Relaxed crystal structures

NaCaPt2P2 (Pmc21), relaxed in r2SCAN:
{"group": "Pmc2_1", "cell": {"a": 4.411, "b": 8.203, "c": 6.502}, "sites": [["Na", "2a", 0, 0.1289, 0], ["Ca", "2a", 0, 0.4118, 0.432], ["Pt", "2b", 0.5, 0.1634, 0.37], ["Pt", "2b", 0.5, 0.343, 0.7465], ["P", "2b", 0.5, 0.0731, 0.6958], ["P", "2b", 0.5, 0.38, 0.1173]]}

Na3Pt4Ge4 (I-43m), relaxed in r2SCAN:
{"group": "I-43m", "cell": {"a": 7.635}, "sites": [["Na", "6b", 0, 0.5, 0.5], ["Pt", "8c", 0.1388, 0.1388, 0.1388], ["Ge", "8c", 0.3163, 0.3163, 0.3163]]}

NaPt2In (Fm-3m), relaxed in r2SCAN:
{"group": "Fm-3m", "cell": {"a": 6.475}, "sites": [["Na", "4a", 0, 0, 0], ["In", "4b", 0.5, 0.5, 0.5], ["Pt", "8c", 0.25, 0.25, 0.25]]}

NaScPt2 (Fm-3m), relaxed in r2SCAN:
{"group": "Fm-3m", "cell": {"a": 6.491}, "sites": [["Na", "4a", 0, 0, 0], ["Sc", "4b", 0.5, 0.5, 0.5], ["Pt", "8c", 0.25, 0.25, 0.25]]}

NaPtCd2 (Fm-3m), relaxed in r2SCAN:
{"group": "Fm-3m", "cell": {"a": 6.681}, "sites": [["Na", "4a", 0, 0, 0], ["Pt", "4b", 0.5, 0.5, 0.5], ["Cd", "8c", 0.25, 0.25, 0.25]]}

NaPtZn2 (Fm-3m), relaxed in r2SCAN:
{"group": "Fm-3m", "cell": {"a": 6.261}, "sites": [["Na", "4a", 0, 0, 0], ["Pt", "4b", 0.5, 0.5, 0.5], ["Zn", "8c", 0.25, 0.25, 0.25]]}

NaMg2Pt (Fm-3m), relaxed in r2SCAN:
{"group": "Fm-3m", "cell": {"a": 6.609}, "sites": [["Na", "4a", 0, 0, 0], ["Pt", "4b", 0.5, 0.5, 0.5], ["Mg", "8c", 0.25, 0.25, 0.25]]}

NaPt3Cd4 (P4/mmm), relaxed in r2SCAN:
{"group": "P4/mmm", "cell": {"a": 4.287, "c": 7.732}, "sites": [["Na", "1a", 0, 0, 0], ["Pt", "1c", 0.5, 0.5, 0], ["Pt", "1b", 0, 0, 0.5], ["Pt", "1d", 0.5, 0.5, 0.5], ["Cd", "4i", 0, 0.5, 0.2583]]}

NaMgPt2Zn4 (P4/mmm), relaxed in r2SCAN:
{"group": "P4/mmm", "cell": {"a": 4.438, "c": 6.1}, "sites": [["Na", "1a", 0, 0, 0], ["Pt", "1c", 0.5, 0.5, 0], ["Pt", "1b", 0, 0, 0.5], ["Mg", "1d", 0.5, 0.5, 0.5], ["Zn", "4i", 0, 0.5, 0.2502]]}

NaLiPt2Zn4 (P4/mmm), relaxed in r2SCAN:
{"group": "P4/mmm", "cell": {"a": 4.309, "c": 6.266}, "sites": [["Na", "1a", 0, 0, 0], ["Pt", "1c", 0.5, 0.5, 0], ["Pt", "1b", 0, 0, 0.5], ["Li", "1d", 0.5, 0.5, 0.5], ["Zn", "4i", 0, 0.5, 0.2627]]}

NaLi2Pt2Zn3 (R3m), relaxed in r2SCAN:
{"group": "R3m", "cell": {"a": 4.321, "c": 21.68}, "sites": [["Na", "3a", 0, 0, 0], ["Zn", "3a", 0, 0, 0.124], ["Pt", "3a", 0, 0, 0.2431], ["Li", "3a", 0, 0, 0.3739], ["Li", "3a", 0, 0, 0.4962], ["Zn", "3a", 0, 0, 0.6182], ["Pt", "3a", 0, 0, 0.7526], ["Zn", "3a", 0, 0, 0.8713]]}

NaLiPtZn (F-43m), relaxed in r2SCAN:
{"group": "F-43m", "cell": {"a": 6.279}, "sites": [["Na", "4a", 0, 0, 0], ["Pt", "4b", 0.5, 0.5, 0.5], ["Zn", "4c", 0.25, 0.25, 0.25], ["Li", "4d", 0.75, 0.75, 0.75]]}

NaScPt2Cd4 (P4/mmm), relaxed in r2SCAN:
{"group": "P4/mmm", "cell": {"a": 4.773, "c": 6.501}, "sites": [["Na", "1a", 0, 0, 0], ["Pt", "1c", 0.5, 0.5, 0], ["Pt", "1b", 0, 0, 0.5], ["Sc", "1d", 0.5, 0.5, 0.5], ["Cd", "4i", 0, 0.5, 0.2442]]}
